Relaxed crystal structures

AgTa4S8 (Pm), relaxed in r2SCAN+rVV10:
{"group": "Pm", "cell": {"a": 5.783, "b": 3.341, "c": 13.295, "beta": 98.12}, "sites": [["Ag", "1a", 0, 0, 0], ["Ta", "1a", 0.0888, 0, 0.2492], ["Ta", "1a", 0.2389, 0, 0.7052], ["Ta", "1b", 0.567, 0.5, 0.2495], ["Ta", "1b", 0.7096, 0.5, 0.7042], ["S", "1a", 0.3806, 0, 0.1278], ["S", "1a", 0.4508, 0, 0.3676], ["S", "1a", 0.859, 0, 0.5923], ["S", "1a", 0.9301, 0, 0.8191], ["S", "1b", 0.3493, 0.5, 0.5858], ["S", "1b", 0.4293, 0.5, 0.8269], ["S", "1b", 0.8664, 0.5, 0.1327], ["S", "1b", 0.9457, 0.5, 0.3628]]}

AgTi4S8 (P2/m), relaxed in r2SCAN+rVV10:
{"group": "P2/m", "cell": {"a": 5.915, "b": 3.422, "c": 12.176, "beta": 90.83}, "sites": [["Ag", "1a", 0, 0, 0], ["Ti", "2m", -0.0041, 0, 0.2679], ["Ti", "2n", 0.4905, 0.5, 0.2658], ["S", "2m", 0.327, 0, 0.1469], ["S", "2n", 0.821, 0.5, 0.1478], ["S", "2m", 0.663, 0, 0.3795], ["S", "2n", 0.1638, 0.5, 0.3816]]}

KTi4S8 (I4/m), relaxed in r2SCAN+rVV10:
{"group": "I4/m", "cell": {"a": 12.325, "c": 3.445}, "sites": [["K", "2b", 0, 0, 0.5], ["Ti", "8h", 0.3392, 0.1719, 0], ["S", "8h", 0.1443, 0.1874, 0], ["S", "8h", 0.5404, 0.1636, 0]]}

KMo4S8 (P-1), relaxed in r2SCAN+rVV10:
{"group": "P-1", "cell": {"a": 5.703, "b": 6.492, "c": 8.196, "alpha": 78.79, "beta": 102.43, "gamma": 90}, "sites": [["K", "1f", 0.5, 0, 0.5], ["Mo", "2i", 0.1928, 0.1281, -0.0073], ["Mo", "2i", 0.1919, 0.6258, -0.0083], ["S", "2i", 0.977, 0.0709, 0.2185], ["S", "2i", 0.9802, 0.5719, 0.2186], ["S", "2i", 0.533, 0.1672, 0.8363], ["S", "2i", 0.533, 0.6636, 0.8345]]}

CsMo4S8 (P-1), relaxed in r2SCAN+rVV10:
{"group": "P-1", "cell": {"a": 5.702, "b": 6.493, "c": 8.803, "alpha": 79.66, "beta": 97.48, "gamma": 90}, "sites": [["Cs", "1f", 0.5, 0, 0.5], ["Mo", "2i", 0.1943, 0.1275, -0.0066], ["Mo", "2i", 0.1929, 0.6261, -0.0081], ["S", "2i", 0.9515, 0.0757, 0.2002], ["S", "2i", 0.9529, 0.5771, 0.1996], ["S", "2i", 0.5539, 0.1636, 0.8508], ["S", "2i", 0.5542, 0.6595, 0.8491]]}

Mo4S8I (P2/m), relaxed in r2SCAN+rVV10:
{"group": "P2/m", "cell": {"a": 5.505, "b": 3.161, "c": 15.819, "beta": 87.29}, "sites": [["I", "1a", 0, 0, 0], ["Mo", "2m", 0.6935, 0, 0.3052], ["Mo", "2n", 0.1934, 0.5, 0.3044], ["S", "2m", 0.3748, 0, 0.2059], ["S", "2n", 0.8727, 0.5, 0.2069], ["S", "2m", 0.3464, 0, 0.4028], ["S", "2n", 0.8477, 0.5, 0.4033]]}

CsW4S8 (P-1), relaxed in r2SCAN+rVV10:
{"group": "P-1", "cell": {"a": 5.695, "b": 6.503, "c": 8.822, "alpha": 79.58, "beta": 97.87, "gamma": 90}, "sites": [["Cs", "1f", 0.5, 0, 0.5], ["W", "2i", 0.1932, 0.1275, -0.0068], ["W", "2i", 0.1921, 0.6262, -0.0079], ["S", "2i", 0.9516, 0.075, 0.2015], ["S", "2i", 0.9529, 0.5761, 0.2013], ["S", "2i", 0.5528, 0.1635, 0.8512], ["S", "2i", 0.553, 0.6599, 0.8499]]}

CsW4S8 (P-1), relaxed in r2SCAN:
{"group": "P-1", "cell": {"a": 5.716, "b": 6.526, "c": 9.01, "alpha": 79.71, "beta": 98.16, "gamma": 90}, "sites": [["Cs", "1f", 0.5, 0, 0.5], ["W", "2i", 0.1929, 0.1273, -0.0067], ["W", "2i", 0.1921, 0.6261, -0.0074], ["S", "2i", 0.9526, 0.0761, 0.1968], ["S", "2i", 0.9538, 0.5769, 0.1965], ["S", "2i", 0.5519, 0.1624, 0.8541], ["S", "2i", 0.5521, 0.6598, 0.853]]}

RbZr4S8 (I4/m), relaxed in r2SCAN+rVV10:
{"group": "I4/m", "cell": {"a": 13.002, "c": 3.701}, "sites": [["Rb", "2b", 0, 0, 0.5], ["Zr", "8h", 0.3425, 0.1718, 0], ["S", "8h", 0.1456, 0.1884, 0], ["S", "8h", 0.5401, 0.1661, 0]]}

RbW4S8 (P-1), relaxed in r2SCAN+rVV10:
{"group": "P-1", "cell": {"a": 5.694, "b": 6.502, "c": 8.499, "alpha": 79.15, "beta": 100.56, "gamma": 90}, "sites": [["Rb", "1f", 0.5, 0, 0.5], ["W", "2i", 0.1926, 0.1277, -0.0071], ["W", "2i", 0.1916, 0.626, -0.0081], ["S", "2i", 0.9653, 0.0727, 0.2109], ["S", "2i", 0.9678, 0.5736, 0.2108], ["S", "2i", 0.5415, 0.1653, 0.8438], ["S", "2i", 0.5416, 0.6619, 0.8424]]}

RbW4S8 (P-1), relaxed in r2SCAN+rVV10:
{"group": "P-1", "cell": {"a": 6.556, "b": 6.503, "c": 8.508, "alpha": 78.96, "beta": 104.54, "gamma": 119.74}, "sites": [["Rb", "1f", 0.5, 0, 0.5], ["W", "2i", 0.1922, 0.9727, -0.0077], ["W", "2i", 0.1919, 0.4732, -0.0076], ["S", "2i", 0.9658, 0.305, 0.2109], ["S", "2i", 0.9653, 0.805, 0.2104], ["S", "2i", 0.5422, 0.1869, 0.8431], ["S", "2i", 0.5423, 0.6839, 0.8434]]}

RbW4S8 (P-6m2), relaxed in r2SCAN+rVV10:
{"group": "P-6m2", "cell": {"a": 6.362, "c": 8.632}, "sites": [["Rb", "1b", 0, 0, 0.5], ["W", "1e", "2/3", "1/3", 0], ["W", "3j", 0.1769, 0.8231, 0], ["S", "2h", "1/3", "2/3", 0.1949], ["S", "6n", 0.8342, 0.1658, 0.1775]]}

CsW2S4 (P-1), no spin, relaxed in r2SCAN+rVV10:
{"group": "P-1", "cell": {"a": 6.599, "b": 6.643, "c": 8.673, "alpha": 88.58, "beta": 76.8, "gamma": 60.39}, "sites": [["Cs", "2i", 0.1935, 0.1854, 0.493], ["W", "2i", 0.0568, 0.7585, 0.9891], ["W", "2i", 0.4857, 0.7113, 0.0054], ["S", "2i", 0.0961, 0.4493, 0.1586], ["S", "2i", 0.1004, 0.9539, 0.1937], ["S", "2i", 0.3762, 0.0636, 0.8553], ["S", "2i", 0.4249, 0.5443, 0.7876]]}

CsW4S8 (P-6m2), relaxed in r2SCAN+rVV10:
{"group": "P-6m2", "cell": {"a": 6.361, "c": 9.015}, "sites": [["Cs", "1b", 0, 0, 0.5], ["W", "1e", "2/3", "1/3", 0], ["W", "3j", 0.1768, 0.8232, 0], ["S", "2h", "1/3", "2/3", 0.1867], ["S", "6n", 0.8341, 0.1659, 0.17]]}

CsW4S8 (P-1), relaxed in r2SCAN+rVV10:
{"group": "P-1", "cell": {"a": 6.556, "b": 6.505, "c": 8.843, "alpha": 79.47, "beta": 102.29, "gamma": 119.74}, "sites": [["Cs", "1f", 0.5, 0, 0.5], ["W", "2i", 0.193, 0.9732, -0.0071], ["W", "2i", 0.1924, 0.4731, -0.0075], ["S", "2i", 0.9535, 0.3016, 0.201], ["S", "2i", 0.9528, 0.8017, 0.201], ["S", "2i", 0.5521, 0.1898, 0.8507], ["S", "2i", 0.5521, 0.6866, 0.8506]]}
